Relaxed surfaces of NiPt (P4/mmm)

Miller indices refer to the conventional cell with roughly a = 2.7 Å, c = 3.6 Å. A slab's termination, or an adsorbate's site, needn't be the most stable one. Unless it was free, the lattice is the bulk crystal's, which may come from another functional.

A (100) slab (12 Ni and 12 Pt atoms, net moment 15.6 μB), relaxed in r2SCAN:
24
Lattice="2.7099 0 0 0 7.1446 0 0 0 30.4796" pbc="T T F"
Ni 0 0 7.411
Pt 1.355 1.877 8.465
Pt 1.355 5.267 8.465
Ni 0 0 9.752
Ni 0 3.572 9.866
Pt 1.355 1.773 11.196
Pt 1.355 5.372 11.196
Ni 0 0 12.544
Ni 0 3.572 12.527
Pt 1.355 1.792 13.89
Pt 1.355 5.352 13.89
Ni 0 0 15.235
Ni 0 3.572 15.244
Pt 1.355 1.78 16.59
Pt 1.355 5.365 16.59
Ni 0 3.572 17.935
Ni 0 0 17.953
Pt 1.355 1.799 19.284
Pt 1.355 5.345 19.284
Ni 0 0 20.614
Ni 0 3.572 20.728
Pt 1.355 1.695 22.015
Pt 1.355 5.45 22.015
Ni 0 3.572 23.069
